Relaxed structures: Pnma Pt3Ge2(101) on F-43m BeSe(100)

1 cell of Pt3Ge2(101) on 8 of BeSe(100), with [010] along [01-1]; the film is strained by +3.6% and −3.7% in the plane and +0.6% along its normal. The learned potential PET-MAD placed the film on the substrate, for up to three pairs of terminations. DFT then relaxed up to 6 Å on each side of the interface, with the rest of the substrate held and the rest of the film rigid, and the same atoms of each slab alone.

The interface (56 Be, 32 Ge, 48 Pt and 56 Se atoms), relaxed in r2SCAN+rVV10:
192
Lattice="0 7.291 0 -14.582 0 0 0 0 43.2" pbc="T T F"
Be -12.747 1.825 7.105
Be -5.456 1.825 7.105
Be -9.101 5.47 7.105
Be -1.81 5.47 7.105
Se -9.114 0.169 7.179
Se -1.823 0.169 7.179
Se -9.112 3.479 7.18
Se -1.821 3.479 7.18
Se -12.759 3.814 7.179
Se -5.468 3.814 7.179
Se -12.758 7.125 7.18
Se -5.467 7.125 7.18
Be -7.29 0 8.516
Be 0.001 0 8.516
Be -10.935 3.646 8.516
Be -7.29 3.641 8.518
Be -3.644 3.646 8.516
Be 0.001 3.641 8.518
Be -10.936 7.287 8.518
Be -3.645 7.287 8.518
Se -14.575 1.82 9.825
Se -10.942 1.821 9.822
Se -7.284 1.82 9.825
Se -3.651 1.821 9.822
Se -10.93 5.465 9.825
Se -7.296 5.467 9.822
Se -3.639 5.465 9.825
Se -0.005 5.467 9.822
Be -12.759 1.823 11.111
Be -9.114 1.823 11.101
Be -5.468 1.823 11.111
Be -1.823 1.823 11.101
Be -12.759 5.469 11.101
Be -9.113 5.468 11.111
Be -5.468 5.469 11.101
Be -1.822 5.468 11.111
Se -12.759 0 12.385
Se -9.114 0 12.385
Se -5.468 0 12.385
Se -1.823 0 12.385
Se -12.759 3.646 12.385
Se -9.114 3.646 12.385
Se -5.468 3.646 12.385
Se -1.823 3.646 12.385
Be -10.937 0 13.674
Be -7.291 0 13.674
Be -3.646 0 13.674
Be 0 0 13.674
Be -10.937 3.646 13.674
Be -7.291 3.646 13.674
Be -3.646 3.646 13.674
Be 0 3.646 13.674
Se -10.937 1.823 14.962
Se -7.291 1.823 14.962
Se -3.646 1.823 14.962
Se 0 1.823 14.962
Se -10.937 5.468 14.962
Se -7.291 5.468 14.962
Se -3.646 5.468 14.962
Se 0 5.468 14.962
Be -12.759 1.823 16.251
Be -9.114 1.823 16.251
Be -5.468 1.823 16.251
Be -1.823 1.823 16.251
Be -12.759 5.468 16.251
Be -9.114 5.468 16.251
Be -5.468 5.468 16.251
Be -1.823 5.468 16.251
Se -12.759 0 17.54
Se -9.114 0 17.54
Se -5.468 0 17.54
Se -1.823 0 17.54
Se -12.759 3.646 17.54
Se -9.114 3.646 17.54
Se -5.468 3.646 17.54
Se -1.823 3.646 17.54
Be -14.57 0.001 18.822
Be -10.934 0.001 18.842
Be -7.304 0.001 18.83
Be -3.66 0.001 18.808
Be -14.558 3.646 18.805
Be -7.298 3.647 18.843
Be -3.66 3.647 18.802
Be -10.932 3.647 18.853
Se -14.525 1.841 20.101
Se -10.925 1.811 20.149
Se -7.324 1.811 20.126
Se -3.695 1.829 20.085
Se -14.525 5.452 20.1
Se -10.925 5.482 20.149
Se -7.324 5.483 20.126
Se -3.695 5.464 20.085
Be -1.823 1.895 21.244
Be -1.823 5.401 21.244
Be -5.518 1.79 21.418
Be -5.518 5.505 21.418
Be -12.718 1.856 21.479
Be -9.114 1.902 21.483
Be -12.719 5.436 21.479
Be -9.114 5.393 21.484
Se -1.803 0.002 22.388
Se -1.936 3.648 22.574
Se -5.524 0.002 22.733
Se -5.734 3.648 22.66
Se -12.696 0.001 22.758
Se -9.118 0.003 22.801
Se -12.684 3.647 22.768
Se -9.306 3.647 22.759
Be -3.587 0.003 23.657
Be -0.029 3.647 23.661
Be -7.561 3.651 23.966
Be -10.921 7.286 24.105
Pt -3.947 3.651 24.371
Ge -0.724 0.005 24.59
Ge -8.494 0.005 25.244
Pt -12.843 0.007 25.432
Pt -2.799 1.349 25.363
Ge -5.227 1.756 25.431
Pt -14.575 2.185 25.409
Pt -14.573 5.116 25.404
Ge -5.231 5.547 25.424
Pt -2.802 5.953 25.367
Pt -12.173 3.653 25.531
Ge -1.911 3.651 25.791
Pt -7.676 2.246 25.852
Pt -7.678 5.054 25.85
Pt -10.463 1.398 26.146
Pt -10.465 5.904 26.138
Ge -9.664 3.652 26.654
Pt -6.425 0.005 26.938
Ge -12.745 1.903 27.114
Pt -5.65 3.654 27.108
Ge -12.746 5.403 27.114
Ge -2.295 0.009 27.4
Pt -1.48 2.254 27.944
Pt -1.484 5.049 27.934
Pt -4.341 1.413 28.107
Pt -4.334 5.893 28.103
Pt -14.29 0.008 28.163
Ge -10.289 0.011 28.395
Ge -6.838 1.966 28.577
Ge -3.462 3.651 28.554
Ge -6.83 5.344 28.585
Pt -9.395 2.277 28.928
Pt -13.839 3.656 28.937
Pt -9.389 5.037 28.919
Pt -12.195 1.422 29.475
Pt -12.195 5.899 29.472
Pt -7.974 0.011 29.759
Ge -0.37 1.63 30.047
Ge -11.313 3.665 30.024
Ge -0.381 5.667 30.034
Ge -3.941 0.001 30.135
Pt -7.395 3.65 30.462
Pt -2.976 2.24 30.614
Pt -2.981 5.043 30.616
Pt -5.858 1.429 31.033
Pt -5.865 5.87 31.035
Pt -1.663 0.001 31.502
Ge -8.582 1.689 31.549
Ge -8.588 5.622 31.542
Ge -4.904 3.648 31.592
Pt -0.766 3.649 31.636
Ge -12.054 0.015 31.666
Pt -11.099 2.236 32.12
Pt -11.103 5.08 32.12
Pt -14.028 1.387 32.492
Pt -14.023 5.91 32.479
Ge -13.082 3.651 32.994
Pt -9.729 0.013 33.109
Ge -5.591 0.01 33.142
Ge -2.107 2.022 33.052
Ge -2.096 5.283 33.055
Pt -9.039 3.654 33.443
Pt -7.525 1.405 33.845
Pt -4.774 5.042 33.844
Pt -7.529 5.899 33.84
Pt -4.774 2.263 33.864
Pt -3.197 0.006 34.063
Ge -6.734 3.655 34.416
Ge -10.461 2.049 34.616
Ge -10.451 5.271 34.616
Ge -13.761 0.004 34.693
Pt -2.667 3.653 34.985
Pt -12.91 2.299 35.115
Pt -12.895 5.008 35.111
Pt -11.403 0.011 35.446
Pt -1.107 1.432 35.354
Pt -1.108 5.867 35.362
Ge -3.538 1.55 36.084
Ge -0.235 3.65 36.05
Ge -3.542 5.754 36.079

The strained slab of Pnma Pt3Ge2(101) alone (32 Ge and 48 Pt atoms), relaxed in r2SCAN+rVV10:
80
Lattice="0 7.291 0 -14.582 0 0 0 0 25.6" pbc="T T F"
Ge -0.27 0.014 6.963
Pt -3.808 3.66 7.336
Pt -14.049 2.296 7.469
Pt -14.049 5.024 7.47
Pt -2.297 1.364 7.584
Pt -2.297 5.955 7.587
Ge -1.441 3.659 7.968
Ge -4.749 1.605 8.107
Ge -4.749 5.717 8.102
Pt -12.661 0.015 8.193
Pt -11.881 3.66 8.291
Ge -8.49 0.014 8.355
Pt -7.641 2.271 8.843
Pt -7.643 5.049 8.846
Pt -10.47 1.376 9.017
Pt -10.47 5.944 9.017
Pt -6.136 0.014 9.389
Ge -9.604 3.659 9.375
Ge -2.121 0.017 9.697
Ge -12.976 1.958 9.691
Pt -5.476 3.661 9.72
Ge -12.974 5.364 9.691
Pt -1.203 2.28 10.238
Pt -1.204 5.043 10.233
Pt -4.063 1.42 10.619
Pt -4.059 5.898 10.616
Pt -14.308 0.017 10.825
Ge -3.134 3.658 11.062
Ge -10.311 0.017 11.175
Ge -6.659 1.955 11.162
Ge -6.655 5.369 11.164
Pt -13.741 3.664 11.486
Pt -9.393 2.289 11.679
Pt -9.386 5.038 11.673
Pt -12.239 1.408 12.109
Pt -12.242 5.926 12.11
Pt -7.901 0.017 12.298
Ge -0.387 1.637 12.63
Ge -11.329 3.672 12.607
Ge -0.398 5.674 12.618
Ge -3.957 0.008 12.718
Pt -7.412 3.657 13.046
Pt -2.992 2.247 13.197
Pt -2.998 5.05 13.2
Pt -5.874 1.436 13.616
Pt -5.882 5.877 13.618
Pt -1.679 0.008 14.085
Ge -8.599 1.696 14.132
Ge -8.604 5.629 14.125
Ge -12.07 0.022 14.249
Ge -4.921 3.655 14.175
Pt -0.782 3.656 14.22
Pt -11.116 2.243 14.703
Pt -11.12 5.087 14.703
Pt -14.044 1.394 15.075
Pt -14.04 5.918 15.062
Ge -2.123 2.03 15.635
Ge -13.099 3.658 15.577
Ge -2.113 5.29 15.639
Pt -9.745 0.02 15.692
Ge -5.608 0.017 15.726
Pt -9.055 3.661 16.026
Pt -7.542 1.412 16.428
Pt -4.791 2.27 16.448
Pt -4.79 5.049 16.427
Pt -7.545 5.906 16.423
Pt -3.214 0.013 16.647
Ge -6.751 3.662 16.999
Ge -10.477 2.056 17.2
Ge -10.467 5.278 17.2
Ge -13.777 0.011 17.276
Pt -2.684 3.66 17.569
Pt -12.926 2.306 17.699
Pt -12.912 5.015 17.694
Pt -1.123 1.439 17.937
Pt -1.125 5.874 17.945
Pt -11.419 0.018 18.029
Ge -0.251 3.657 18.634
Ge -3.555 1.557 18.667
Ge -3.559 5.761 18.662

The interface (56 Be, 32 Ge, 48 Pt and 56 Se atoms), relaxed in r2SCAN+rVV10:
192
Lattice="0 7.291 0 -14.582 0 0 0 0 43.2" pbc="T T F"
Se -9.114 0.169 7.129
Se -1.823 0.169 7.129
Be -12.747 1.825 7.054
Be -5.456 1.825 7.054
Se -9.112 3.479 7.13
Se -1.821 3.479 7.13
Se -12.759 3.814 7.129
Se -5.468 3.814 7.129
Be -9.101 5.47 7.054
Be -1.81 5.47 7.054
Se -12.758 7.125 7.13
Se -5.467 7.125 7.13
Be -7.29 0 8.466
Be 0.001 0 8.466
Be -10.935 3.646 8.466
Be -7.29 3.641 8.468
Be -3.644 3.646 8.466
Be 0.001 3.641 8.468
Be -10.936 7.287 8.468
Be -3.645 7.287 8.468
Se -14.575 1.82 9.775
Se -10.942 1.821 9.772
Se -7.284 1.82 9.775
Se -3.651 1.821 9.772
Se -10.93 5.465 9.775
Se -7.296 5.467 9.772
Se -3.639 5.465 9.775
Se -0.005 5.467 9.772
Be -12.759 1.823 11.06
Be -9.114 1.823 11.051
Be -5.468 1.823 11.06
Be -1.823 1.823 11.051
Be -12.759 5.469 11.051
Be -9.113 5.468 11.06
Be -5.468 5.469 11.051
Be -1.822 5.468 11.06
Se -12.759 0 12.335
Se -9.114 0 12.335
Se -5.468 0 12.335
Se -1.823 0 12.335
Se -12.759 3.646 12.335
Se -9.114 3.646 12.335
Se -5.468 3.646 12.335
Se -1.823 3.646 12.335
Be -10.937 0 13.623
Be -7.291 0 13.623
Be -3.646 0 13.623
Be 0 0 13.623
Be -10.937 3.646 13.623
Be -7.291 3.646 13.623
Be -3.646 3.646 13.623
Be 0 3.646 13.623
Se -10.937 1.823 14.912
Se -7.291 1.823 14.912
Se -3.646 1.823 14.912
Se 0 1.823 14.912
Se -10.937 5.468 14.912
Se -7.291 5.468 14.912
Se -3.646 5.468 14.912
Se 0 5.468 14.912
Be -12.759 1.823 16.201
Be -9.114 1.823 16.201
Be -5.468 1.823 16.201
Be -1.823 1.823 16.201
Be -12.759 5.468 16.201
Be -9.114 5.468 16.201
Be -5.468 5.468 16.201
Be -1.823 5.468 16.201
Se -12.759 0 17.49
Se -9.114 0 17.49
Se -5.468 0 17.49
Se -1.823 0 17.49
Se -12.759 3.646 17.49
Se -9.114 3.646 17.49
Se -5.468 3.646 17.49
Se -1.823 3.646 17.49
Be -0.009 3.636 18.698
Be -0.01 7.282 18.72
Be -10.906 0.001 18.778
Be -7.296 0.012 18.83
Be -10.906 3.648 18.775
Be -3.661 3.64 18.787
Be -7.286 3.653 18.835
Be -3.661 7.284 18.792
Se -0.028 1.832 19.947
Se -0.022 5.435 19.948
Se -10.861 1.827 20.064
Se -3.7 1.818 20.084
Se -10.844 5.469 20.06
Se -3.688 5.455 20.089
Se -7.29 1.834 20.17
Se -7.27 5.486 20.157
Be -12.772 1.803 21.148
Be -12.754 5.462 21.134
Be -1.823 1.846 21.237
Be -1.81 5.403 21.249
Be -5.467 1.756 21.518
Be -9.103 1.886 21.509
Be -9.059 5.479 21.499
Be -5.458 5.525 21.516
Se -12.919 7.259 22.324
Se -12.746 3.634 22.416
Se -1.816 7.273 22.454
Se -1.834 3.614 22.553
Se -9.071 0.05 22.839
Se -5.602 3.638 22.791
Se -9.164 3.714 22.884
Se -5.454 7.282 22.862
Be -11.135 0.014 23.444
Be -14.513 3.568 23.614
Be -3.512 7.27 23.857
Be -7.391 3.664 24.195
Pt -3.673 3.617 24.382
Ge -11.678 2.034 24.545
Ge -11.158 5.151 24.475
Ge -0.465 7.241 24.548
Pt -14.233 5.077 25.322
Pt -14.175 2.071 25.376
Pt -2.511 1.331 25.523
Pt -2.521 5.905 25.541
Ge -8.323 0.019 25.587
Pt -12.361 7.151 25.72
Ge -4.886 2.019 25.834
Ge -4.884 5.227 25.824
Ge -1.567 3.617 25.874
Pt -7.396 2.249 26.125
Pt -7.364 5.048 26.111
Pt -11.993 3.714 26.309
Pt -10.239 1.432 26.713
Pt -10.098 5.887 26.659
Pt -6.077 7.289 27.083
Ge -9.276 3.637 27.169
Ge -12.72 1.584 27.503
Ge -13.065 5.622 27.549
Ge -2.067 0.012 27.576
Pt -5.554 3.629 27.811
Pt -1.214 2.3 28.064
Pt -1.151 5.061 28.101
Pt -4.067 1.37 28.379
Pt -4.048 5.895 28.351
Pt -14.329 0.051 28.874
Ge -6.692 1.627 28.895
Pt -13.485 3.567 28.924
Ge -3.167 3.638 28.862
Ge -6.668 5.64 28.896
Ge -10.145 7.255 28.904
Pt -9.214 2.234 29.388
Pt -9.201 5.014 29.356
Pt -12.039 1.345 29.892
Pt -12.116 5.843 29.874
Ge -11.222 3.619 30.333
Ge -0.19 2.007 30.447
Pt -7.968 7.272 30.444
Pt -7.056 3.628 30.46
Ge -0.179 5.266 30.457
Ge -3.79 7.271 30.48
Pt -2.825 2.217 30.972
Pt -2.816 5.037 30.963
Pt -5.726 5.873 31.343
Pt -5.728 1.377 31.352
Pt -1.375 7.277 31.679
Ge -4.78 3.627 31.868
Ge -8.426 1.971 31.969
Ge -8.429 5.282 31.967
Ge -11.884 7.265 31.983
Pt -0.79 3.626 32.289
Pt -10.959 2.22 32.459
Pt -10.961 5.022 32.456
Pt -13.841 1.373 32.786
Pt -13.847 5.875 32.793
Ge -2.138 1.744 33.444
Ge -12.941 3.622 33.41
Ge -2.144 5.512 33.436
Pt -9.574 7.269 33.377
Ge -5.454 7.268 33.516
Pt -8.944 3.622 34.017
Pt -4.635 2.253 34.058
Pt -4.636 4.994 34.059
Pt -7.385 1.379 34.165
Pt -7.387 5.861 34.165
Ge -6.556 3.62 34.775
Pt -3.224 7.271 34.774
Ge -10.415 1.959 34.966
Pt -2.487 3.628 35.033
Ge -10.411 5.294 34.962
Ge -13.691 7.276 34.99
Pt -12.847 4.983 35.542
Pt -1.033 1.369 35.64
Pt -12.846 2.274 35.557
Pt -1.034 5.885 35.635
Pt -11.377 7.271 35.829
Ge -0.255 3.63 36.164

The strained slab of Pnma Pt3Ge2(101) alone (32 Ge and 48 Pt atoms), relaxed in r2SCAN+rVV10:
80
Lattice="0 7.291 0 -14.582 0 0 0 0 25.6" pbc="T T F"
Ge -11.309 2.038 6.963
Ge -11.305 5.195 6.959
Ge -0.154 7.262 7.176
Pt -13.815 2.199 7.603
Pt -13.816 5.032 7.593
Pt -3.588 3.617 7.724
Pt -2.088 1.327 7.935
Pt -2.087 5.908 7.934
Pt -12.259 7.259 8.049
Ge -4.559 1.564 8.315
Ge -1.188 3.618 8.273
Ge -4.556 5.671 8.313
Ge -8.243 7.262 8.546
Pt -11.795 3.621 8.92
Pt -7.395 2.221 9.074
Pt -7.393 5.009 9.074
Pt -10.216 1.358 9.244
Pt -10.207 5.878 9.236
Pt -5.872 7.261 9.596
Ge -9.321 3.617 9.779
Ge -12.928 1.636 9.944
Ge -12.952 5.592 9.941
Ge -1.913 7.264 10.047
Pt -5.354 3.614 10.159
Pt -1.003 2.244 10.53
Pt -1.001 4.998 10.538
Pt -3.854 1.369 10.892
Pt -3.854 5.861 10.89
Ge -2.985 3.615 11.335
Ge -6.512 1.667 11.405
Ge -6.513 5.564 11.402
Pt -14.203 7.267 11.374
Pt -13.375 3.614 11.512
Ge -10.074 7.259 11.478
Pt -9.182 2.228 11.954
Pt -9.185 5 11.953
Pt -12 1.345 12.368
Pt -12.001 5.875 12.36
Ge -11.151 3.608 12.841
Ge -0.119 1.996 12.955
Pt -6.985 3.616 12.968
Ge -0.108 5.255 12.965
Pt -7.897 7.26 12.952
Ge -3.719 7.26 12.988
Pt -2.754 2.206 13.48
Pt -2.745 5.026 13.471
Pt -5.657 1.366 13.86
Pt -5.655 5.862 13.851
Pt -1.304 7.265 14.187
Ge -4.709 3.616 14.376
Ge -8.355 1.96 14.477
Ge -8.358 5.271 14.475
Ge -11.813 7.254 14.491
Pt -0.719 3.615 14.797
Pt -10.888 2.208 14.967
Pt -10.89 5.011 14.964
Pt -13.77 1.362 15.294
Pt -13.776 5.864 15.301
Ge -12.87 3.611 15.918
Ge -2.073 5.501 15.944
Pt -9.503 7.258 15.884
Ge -2.067 1.733 15.952
Ge -5.384 7.257 16.024
Pt -8.873 3.611 16.525
Pt -4.564 2.241 16.566
Pt -4.565 4.983 16.567
Pt -7.314 1.368 16.673
Pt -7.316 5.849 16.673
Ge -6.485 3.609 17.283
Pt -3.153 7.26 17.282
Ge -10.344 1.948 17.474
Pt -2.416 3.617 17.541
Ge -10.34 5.283 17.47
Ge -13.62 7.265 17.498
Pt -12.776 4.971 18.05
Pt -0.962 1.358 18.148
Pt -12.775 2.263 18.065
Pt -0.964 5.874 18.143
Pt -11.306 7.26 18.337
Ge -0.184 3.619 18.672

The interface (56 Be, 32 Ge, 48 Pt and 56 Se atoms), relaxed in r2SCAN+rVV10:
192
Lattice="0 7.291 0 -14.582 0 0 0 0 43.2" pbc="T T F"
Se -9.114 0.169 7.143
Se -1.823 0.169 7.143
Be -12.747 1.825 7.068
Be -5.456 1.825 7.068
Se -9.112 3.479 7.143
Se -1.821 3.479 7.143
Se -12.759 3.814 7.143
Se -5.468 3.814 7.143
Be -9.101 5.47 7.068
Be -1.81 5.47 7.068
Se -12.758 7.125 7.143
Se -5.467 7.125 7.143
Be -7.29 0 8.479
Be 0.001 0 8.479
Be -10.935 3.646 8.479
Be -7.29 3.641 8.482
Be -3.644 3.646 8.479
Be 0.001 3.641 8.482
Be -10.936 7.287 8.482
Be -3.645 7.287 8.482
Se -14.575 1.82 9.789
Se -10.942 1.821 9.786
Se -7.284 1.82 9.789
Se -3.651 1.821 9.786
Se -10.93 5.465 9.789
Se -7.296 5.467 9.786
Se -3.639 5.465 9.789
Se -0.005 5.467 9.786
Be -12.759 1.823 11.074
Be -9.114 1.823 11.064
Be -5.468 1.823 11.074
Be -1.823 1.823 11.064
Be -12.759 5.469 11.064
Be -9.113 5.468 11.074
Be -5.468 5.469 11.064
Be -1.822 5.468 11.074
Se -12.759 0 12.348
Se -9.114 0 12.348
Se -5.468 0 12.348
Se -1.823 0 12.348
Se -12.759 3.646 12.348
Se -9.114 3.646 12.348
Se -5.468 3.646 12.348
Se -1.823 3.646 12.348
Be -10.937 0 13.637
Be -7.291 0 13.637
Be -3.646 0 13.637
Be 0 0 13.637
Be -10.937 3.646 13.637
Be -7.291 3.646 13.637
Be -3.646 3.646 13.637
Be 0 3.646 13.637
Se -10.937 1.823 14.926
Se -7.291 1.823 14.926
Se -3.646 1.823 14.926
Se 0 1.823 14.926
Se -10.937 5.468 14.926
Se -7.291 5.468 14.926
Se -3.646 5.468 14.926
Se 0 5.468 14.926
Be -12.759 1.823 16.215
Be -9.114 1.823 16.215
Be -5.468 1.823 16.215
Be -1.823 1.823 16.215
Be -12.759 5.468 16.215
Be -9.114 5.468 16.215
Be -5.468 5.468 16.215
Be -1.823 5.468 16.215
Se -12.759 0 17.504
Se -9.114 0 17.504
Se -5.468 0 17.504
Se -1.823 0 17.504
Se -12.759 3.646 17.504
Se -9.114 3.646 17.504
Se -5.468 3.646 17.504
Se -1.823 3.646 17.504
Be -0.009 3.635 18.712
Be -0.011 7.283 18.735
Be -10.907 0 18.791
Be -7.293 0.01 18.845
Be -10.906 3.648 18.788
Be -7.284 3.65 18.848
Be -3.661 3.637 18.8
Be -3.661 7.281 18.806
Se -0.026 1.834 19.964
Se -0.027 5.434 19.958
Se -10.862 1.827 20.076
Se -3.698 1.815 20.099
Se -3.687 5.449 20.104
Se -10.845 5.468 20.071
Se -7.285 1.833 20.186
Se -7.263 5.48 20.171
Be -12.762 5.458 21.14
Be -12.769 1.808 21.168
Be -1.822 1.848 21.254
Be -1.811 5.39 21.267
Be -5.46 1.761 21.536
Be -9.105 1.876 21.518
Be -9.055 5.479 21.505
Be -5.451 5.503 21.535
Se -12.916 7.255 22.336
Se -12.744 3.647 22.429
Se -1.805 7.267 22.458
Se -1.834 3.606 22.584
Se -9.061 0.041 22.836
Se -5.58 3.626 22.829
Se -9.154 3.711 22.89
Se -5.439 7.273 22.875
Be -11.121 7.278 23.449
Be -14.504 3.562 23.642
Be -3.485 7.256 23.864
Be -7.381 3.649 24.203
Ge -11.138 5.105 24.438
Pt -3.679 3.598 24.479
Ge -0.403 7.221 24.523
Ge -11.651 1.992 24.562
Pt -14.216 5.065 25.343
Pt -14.147 2.043 25.39
Pt -2.462 1.304 25.521
Pt -2.476 5.893 25.531
Ge -8.289 7.288 25.605
Ge -4.868 1.804 25.745
Ge -4.872 5.398 25.735
Pt -12.317 7.119 25.737
Ge -1.537 3.595 25.895
Pt -7.358 2.216 26.106
Pt -7.331 5.038 26.107
Pt -11.966 3.699 26.296
Pt -10.062 5.849 26.641
Pt -10.207 1.424 26.718
Ge -9.221 3.615 27.16
Pt -6.076 7.268 27.195
Ge -12.678 1.567 27.509
Pt -5.388 3.602 27.546
Ge -13.007 5.593 27.566
Ge -2.012 7.277 27.587
Pt -1.131 2.26 28.059
Pt -1.083 5.041 28.1
Pt -3.98 5.846 28.344
Pt -4.006 1.36 28.392
Ge -3.085 3.606 28.839
Ge -10.077 7.232 28.849
Pt -14.259 0.023 28.898
Ge -6.548 1.866 28.913
Pt -13.421 3.543 28.941
Ge -6.511 5.363 28.923
Pt -9.155 2.221 29.391
Pt -9.146 4.988 29.371
Pt -11.955 1.318 29.886
Pt -12.043 5.825 29.877
Pt -7.698 7.253 30.041
Ge -11.144 3.602 30.353
Ge -0.146 1.983 30.45
Ge -0.135 5.234 30.458
Ge -3.773 7.23 30.463
Pt -7.227 3.598 30.83
Pt -2.778 4.997 30.945
Pt -2.787 2.188 30.951
Pt -5.688 1.362 31.373
Pt -5.697 5.83 31.378
Pt -1.345 7.245 31.668
Ge -8.385 1.622 31.927
Ge -4.737 3.597 31.914
Ge -8.397 5.577 31.919
Ge -11.875 7.245 31.984
Pt -0.761 3.597 32.291
Pt -10.91 2.18 32.456
Pt -10.915 5.018 32.455
Pt -13.821 1.345 32.797
Pt -13.823 5.846 32.8
Ge -2.133 1.718 33.424
Ge -12.895 3.595 33.39
Ge -2.135 5.486 33.417
Pt -9.568 7.246 33.481
Ge -5.435 7.246 33.561
Pt -8.887 3.599 33.846
Pt -4.61 2.224 34.09
Pt -4.61 4.973 34.084
Pt -7.367 1.356 34.227
Pt -7.369 5.836 34.218
Ge -6.543 3.599 34.778
Pt -3.175 7.246 34.78
Ge -10.346 1.991 34.959
Pt -2.445 3.604 35.023
Ge -10.345 5.212 34.958
Ge -13.615 7.251 34.999
Pt -12.779 2.251 35.545
Pt -12.779 4.956 35.529
Pt -0.969 1.35 35.596
Pt -0.97 5.855 35.593
Pt -11.286 7.247 35.794
Ge -0.205 3.605 36.142

The strained slab of Pnma Pt3Ge2(101) alone (32 Ge and 48 Pt atoms), relaxed in r2SCAN+rVV10:
80
Lattice="0 7.291 0 -14.582 0 0 0 0 25.6" pbc="T T F"
Ge -11.323 2.008 6.966
Ge -11.318 5.164 6.956
Ge -0.15 7.231 7.197
Pt -13.81 2.169 7.617
Pt -13.812 5.002 7.603
Pt -3.593 3.587 7.686
Pt -2.085 1.302 7.944
Pt -2.087 5.874 7.947
Pt -12.256 7.227 8.089
Ge -1.195 3.589 8.269
Ge -4.548 1.519 8.36
Ge -4.556 5.655 8.351
Ge -8.199 7.237 8.571
Pt -11.781 3.595 8.933
Pt -7.38 2.197 9.086
Pt -7.376 4.978 9.089
Pt -10.184 1.338 9.224
Pt -10.163 5.842 9.193
Pt -5.9 7.233 9.71
Ge -9.308 3.59 9.774
Ge -12.926 1.618 9.961
Pt -5.273 3.585 10.026
Ge -12.96 5.551 9.958
Ge -1.889 7.237 10.066
Pt -0.961 2.209 10.537
Pt -0.962 4.977 10.546
Pt -3.834 1.351 10.904
Pt -3.829 5.816 10.891
Ge -2.936 3.582 11.332
Pt -14.166 7.24 11.41
Ge -10.053 7.232 11.417
Ge -6.416 1.88 11.457
Pt -13.326 3.585 11.546
Ge -6.413 5.297 11.46
Pt -9.161 2.202 11.966
Pt -9.155 4.98 11.964
Pt -11.958 1.312 12.375
Pt -11.962 5.858 12.367
Pt -7.651 7.238 12.56
Ge -11.097 3.588 12.872
Ge -0.099 1.969 12.969
Ge -0.087 5.22 12.977
Ge -3.726 7.216 12.982
Pt -7.18 3.583 13.35
Pt -2.739 2.174 13.47
Pt -2.73 4.983 13.464
Pt -5.641 1.348 13.892
Pt -5.65 5.816 13.897
Pt -1.298 7.23 14.187
Ge -8.338 1.607 14.446
Ge -4.69 3.583 14.433
Ge -8.35 5.563 14.438
Ge -11.828 7.23 14.503
Pt -0.714 3.583 14.81
Pt -10.863 2.166 14.975
Pt -10.868 5.004 14.974
Pt -13.774 1.33 15.316
Pt -13.776 5.832 15.319
Ge -2.086 1.704 15.943
Ge -12.848 3.581 15.909
Ge -2.088 5.471 15.936
Pt -9.521 7.231 16
Ge -5.388 7.232 16.08
Pt -8.839 3.584 16.365
Pt -4.562 2.21 16.609
Pt -4.563 4.959 16.603
Pt -7.32 1.341 16.746
Pt -7.322 5.822 16.738
Ge -6.496 3.584 17.297
Pt -3.128 7.231 17.299
Ge -10.299 1.977 17.478
Pt -2.398 3.589 17.542
Ge -10.298 5.197 17.477
Ge -13.568 7.236 17.518
Pt -12.732 4.942 18.048
Pt -0.922 1.335 18.115
Pt -12.732 2.236 18.064
Pt -0.923 5.84 18.112
Pt -11.239 7.233 18.313
Ge -0.158 3.59 18.661
